Relaxed structures: I4/mcm Fe2B(001) on Fm-3m SrO(100)

1 cell of Fe2B(001) on 2 of SrO(100), with [100] along [001]; the film is strained by +1.3% and +1.3% in the plane and −1.5% along its normal. The learned potential PET-MAD placed the film on the substrate, for up to three pairs of terminations. DFT then relaxed up to 6 Å on each side of the interface, with the rest of the substrate held and the rest of the film rigid, and the same atoms of each slab alone.

The interface (12 B, 24 Fe, 14 O and 14 Sr atoms), relaxed in r2SCAN+rVV10:
64
Lattice="3.6408 3.6408 0 -3.6408 3.6408 0 0 0 43.2" pbc="T T F"
Sr 0 0 7.328
Sr 0 3.641 7.328
O -1.822 5.457 7.398
O 1.819 5.457 7.398
O -0.001 0.001 9.879
Sr -1.82 1.822 9.878
Sr 1.821 1.822 9.878
O -0.001 3.642 9.879
Sr 0 0 12.459
O -1.82 1.82 12.459
O 1.82 1.82 12.459
Sr 0 3.641 12.459
O 0 0 15.034
Sr -1.82 1.82 15.034
Sr 1.82 1.82 15.034
O 0 3.641 15.034
Sr 0 0 17.608
O -1.82 1.82 17.608
O 1.82 1.82 17.608
Sr 0 3.641 17.608
Sr -1.819 1.819 20.164
O -3.64 3.639 20.173
O 0.001 3.64 20.173
Sr -1.82 5.46 20.164
O -1.818 1.817 22.717
O -1.818 5.458 22.717
Sr -3.638 3.638 22.79
Sr 0.002 3.638 22.79
B -1.818 1.817 24.212
B -1.818 5.458 24.211
Fe 0.003 1.365 25.438
Fe -1.366 3.638 25.437
Fe 1.372 3.637 25.438
Fe 0.003 5.909 25.437
B -1.817 1.817 26.611
B -1.817 5.457 26.612
Fe 0.003 2.427 27.56
Fe -2.427 3.637 27.56
Fe 2.434 3.637 27.56
Fe 0.003 4.847 27.561
B -1.817 1.817 28.588
B -1.817 5.457 28.588
Fe 0.003 1.212 29.652
Fe -1.213 3.637 29.652
Fe 1.22 3.637 29.652
Fe 0.003 6.062 29.652
B -1.817 1.817 30.693
B -1.817 5.457 30.693
Fe 0.003 2.421 31.734
Fe -2.421 3.637 31.734
Fe 2.428 3.637 31.734
Fe 0.003 4.853 31.734
B -1.817 1.817 32.775
B -1.817 5.457 32.775
Fe 0.003 1.212 33.815
Fe -1.213 3.637 33.815
Fe 1.22 3.637 33.815
Fe 0.003 6.062 33.815
B -1.817 1.817 34.856
B -1.817 5.457 34.856
Fe 0.003 2.421 35.897
Fe -2.421 3.637 35.897
Fe 2.428 3.637 35.897
Fe 0.003 4.853 35.897

The strained slab of I4/mcm Fe2B(001) alone (12 B and 24 Fe atoms), relaxed in r2SCAN+rVV10:
36
Lattice="3.6408 3.6408 0 -3.6408 3.6408 0 0 0 25.6" pbc="T T F"
B -1.814 1.819 7.4
B -1.814 5.459 7.4
Fe 0.007 1.234 8.057
Fe -1.229 3.639 8.057
Fe 1.242 3.639 8.057
Fe 0.007 6.045 8.057
B -1.814 1.819 9.225
B -1.814 5.46 9.225
Fe 0.006 2.426 10.19
Fe -2.421 3.639 10.19
Fe 2.434 3.639 10.19
Fe 0.006 4.853 10.19
B -1.814 1.819 11.223
B -1.814 5.46 11.224
Fe 0.006 1.214 12.28
Fe -1.21 3.639 12.28
Fe 1.223 3.639 12.28
Fe 0.006 6.064 12.28
B -1.814 1.819 13.32
B -1.814 5.459 13.32
Fe 0.006 2.423 14.361
Fe -2.418 3.639 14.361
Fe 2.431 3.639 14.361
Fe 0.006 4.855 14.361
B -1.814 1.819 15.402
B -1.814 5.459 15.402
Fe 0.006 1.214 16.443
Fe -1.21 3.639 16.443
Fe 1.223 3.639 16.443
Fe 0.006 6.064 16.443
B -1.814 1.819 17.484
B -1.814 5.459 17.484
Fe 0.006 2.423 18.525
Fe -2.418 3.639 18.525
Fe 2.431 3.639 18.525
Fe 0.006 4.855 18.525

The interface (12 B, 24 Fe, 14 O and 14 Sr atoms), relaxed in r2SCAN+rVV10:
64
Lattice="3.6408 3.6408 0 -3.6408 3.6408 0 0 0 43.2" pbc="T T F"
Sr 0 0 6.671
Sr 0 3.641 6.671
O -1.822 5.457 6.742
O 1.819 5.457 6.742
O -0.001 0.001 9.222
Sr -1.82 1.822 9.221
Sr 1.821 1.822 9.221
O -0.001 3.642 9.222
Sr 0 0 11.803
O -1.82 1.82 11.803
O 1.82 1.82 11.803
Sr 0 3.641 11.803
O 0 0 14.377
Sr -1.82 1.82 14.377
Sr 1.82 1.82 14.377
O 0 3.641 14.377
Sr 0 0 16.951
O -1.82 1.82 16.951
O 1.82 1.82 16.951
Sr 0 3.641 16.951
O 0.001 0.001 19.531
Sr -1.819 1.821 19.503
Sr 1.821 1.821 19.511
O 0.002 3.641 19.531
O -1.816 5.461 21.88
Sr -3.638 3.642 22.163
Sr 0.003 3.643 22.163
O -1.816 1.823 22.295
B -1.814 1.824 23.743
Fe -0.086 2.358 25.086
Fe -2.344 3.551 25.086
Fe 2.364 3.742 25.088
Fe 0.104 4.931 25.089
B -1.81 5.467 26.024
B -1.811 1.826 26.309
Fe 0.038 1.224 27.178
Fe 1.228 3.619 27.179
Fe -1.208 3.674 27.178
Fe -0.018 6.069 27.179
B -1.81 1.826 28.206
B -1.81 5.467 28.245
Fe 0.007 2.429 29.275
Fe -2.413 3.644 29.275
Fe 2.434 3.65 29.275
Fe 0.013 4.864 29.275
B -1.81 1.826 30.32
B -1.81 5.467 30.32
Fe 0.01 1.222 31.361
Fe -1.206 3.647 31.361
Fe 1.226 3.647 31.361
Fe 0.01 6.071 31.361
B -1.81 1.826 32.402
B -1.81 5.467 32.402
Fe 0.01 2.43 33.443
Fe -2.414 3.647 33.443
Fe 2.435 3.647 33.443
Fe 0.01 4.863 33.443
B -1.81 1.826 34.483
B -1.81 5.467 34.483
Fe 0.01 1.222 35.524
Fe -1.206 3.647 35.524
Fe 1.226 3.647 35.524
Fe 0.01 6.071 35.524
B -1.81 5.467 36.565

The strained slab of I4/mcm Fe2B(001) alone (12 B and 24 Fe atoms), relaxed in r2SCAN+rVV10:
36
Lattice="3.6408 3.6408 0 -3.6408 3.6408 0 0 0 25.6" pbc="T T F"
B -1.808 1.829 6.873
Fe 0.012 2.405 7.572
Fe -2.384 3.65 7.572
Fe 2.408 3.65 7.572
Fe 0.012 4.895 7.572
B -1.808 5.47 8.641
B -1.808 1.829 8.698
Fe 0.016 1.226 9.668
Fe 1.229 3.645 9.668
Fe -1.205 3.654 9.668
Fe 0.008 6.074 9.668
B -1.808 1.829 10.704
B -1.808 5.47 10.687
Fe 0.011 2.43 11.755
Fe -2.409 3.649 11.755
Fe 2.433 3.651 11.755
Fe 0.013 4.869 11.755
B -1.808 1.829 12.8
B -1.808 5.47 12.8
Fe 0.012 1.225 13.841
Fe -1.204 3.65 13.841
Fe 1.228 3.65 13.841
Fe 0.012 6.074 13.841
B -1.808 1.829 14.882
B -1.808 5.47 14.882
Fe 0.012 2.433 15.923
Fe -2.413 3.65 15.923
Fe 2.437 3.65 15.923
Fe 0.012 4.866 15.923
B -1.808 1.829 16.964
B -1.808 5.47 16.964
Fe 0.012 1.225 18.005
Fe -1.204 3.65 18.005
Fe 1.228 3.65 18.005
Fe 0.012 6.074 18.005
B -1.808 5.47 19.046

The interface (12 B, 24 Fe, 14 O and 14 Sr atoms), relaxed in r2SCAN+rVV10:
64
Lattice="3.6408 3.6408 0 -3.6408 3.6408 0 0 0 43.2" pbc="T T F"
Sr 0 0 6.687
Sr 0 3.641 6.687
O -1.822 5.457 6.758
O 1.819 5.457 6.758
O -0.001 0.001 9.238
Sr -1.82 1.822 9.237
Sr 1.821 1.822 9.237
O -0.001 3.642 9.238
Sr 0 0 11.818
O -1.82 1.82 11.818
O 1.82 1.82 11.818
Sr 0 3.641 11.818
O 0 0 14.393
Sr -1.82 1.82 14.393
Sr 1.82 1.82 14.393
O 0 3.641 14.393
Sr 0 0 16.967
O -1.82 1.82 16.967
O 1.82 1.82 16.967
Sr 0 3.641 16.967
Sr -1.82 1.821 19.534
Sr 1.822 1.823 19.533
O -3.638 3.642 19.554
O 0.004 3.642 19.555
O -1.816 1.822 22.021
O -1.815 5.463 22.022
Sr 0.003 0.002 22.101
Sr 0.003 3.644 22.1
Fe 0.591 1.838 25.085
Fe -1.828 3.06 25.085
Fe 1.812 4.259 25.082
Fe -0.608 5.479 25.082
B -0.008 0.017 26.111
B -0.008 3.659 26.11
Fe -0.609 1.838 27.151
Fe 1.813 3.058 27.15
Fe -1.828 4.26 27.151
Fe 0.593 5.479 27.15
B -0.008 0.018 28.176
B -0.008 3.659 28.176
Fe 0.594 1.838 29.231
Fe -1.828 3.057 29.231
Fe 1.813 4.26 29.231
Fe -0.609 5.479 29.231
B -0.008 0.018 30.275
B -0.008 3.659 30.275
Fe -0.612 1.838 31.316
Fe 1.813 3.054 31.316
Fe -1.828 4.263 31.316
Fe 0.597 5.479 31.316
B -0.008 0.018 32.357
B -0.008 3.659 32.357
Fe 0.597 1.838 33.398
Fe -1.828 3.054 33.398
Fe 1.813 4.263 33.398
Fe -0.612 5.479 33.398
B -0.008 0.018 34.439
B -0.008 3.659 34.439
Fe -0.612 1.838 35.48
Fe 1.813 3.054 35.48
Fe -1.828 4.263 35.48
Fe 0.597 5.479 35.48
B -0.008 0.018 36.521
B -0.008 3.659 36.521

The strained slab of I4/mcm Fe2B(001) alone (12 B and 24 Fe atoms), relaxed in r2SCAN+rVV10:
36
Lattice="3.6408 3.6408 0 -3.6408 3.6408 0 0 0 25.6" pbc="T T F"
Fe 0.563 1.839 7.064
Fe -1.825 3.092 7.064
Fe 1.816 4.227 7.064
Fe -0.572 5.479 7.064
B -0.005 0.018 8.116
B -0.005 3.659 8.116
Fe -0.606 1.839 9.147
Fe 1.816 3.058 9.147
Fe -1.825 4.261 9.147
Fe 0.596 5.48 9.147
B -0.005 0.018 10.173
B -0.005 3.659 10.173
Fe 0.595 1.839 11.235
Fe -1.825 3.06 11.235
Fe 1.816 4.259 11.235
Fe -0.604 5.48 11.235
B -0.005 0.018 12.28
B -0.005 3.659 12.28
Fe -0.609 1.839 13.32
Fe 1.816 3.055 13.32
Fe -1.825 4.263 13.32
Fe 0.599 5.48 13.32
B -0.005 0.018 14.361
B -0.005 3.659 14.361
Fe 0.599 1.839 15.402
Fe -1.825 3.055 15.402
Fe 1.816 4.263 15.402
Fe -0.609 5.48 15.402
B -0.005 0.018 16.443
B -0.005 3.659 16.443
Fe -0.609 1.839 17.484
Fe 1.816 3.055 17.484
Fe -1.825 4.263 17.484
Fe 0.599 5.48 17.484
B -0.005 0.018 18.525
B -0.005 3.659 18.525
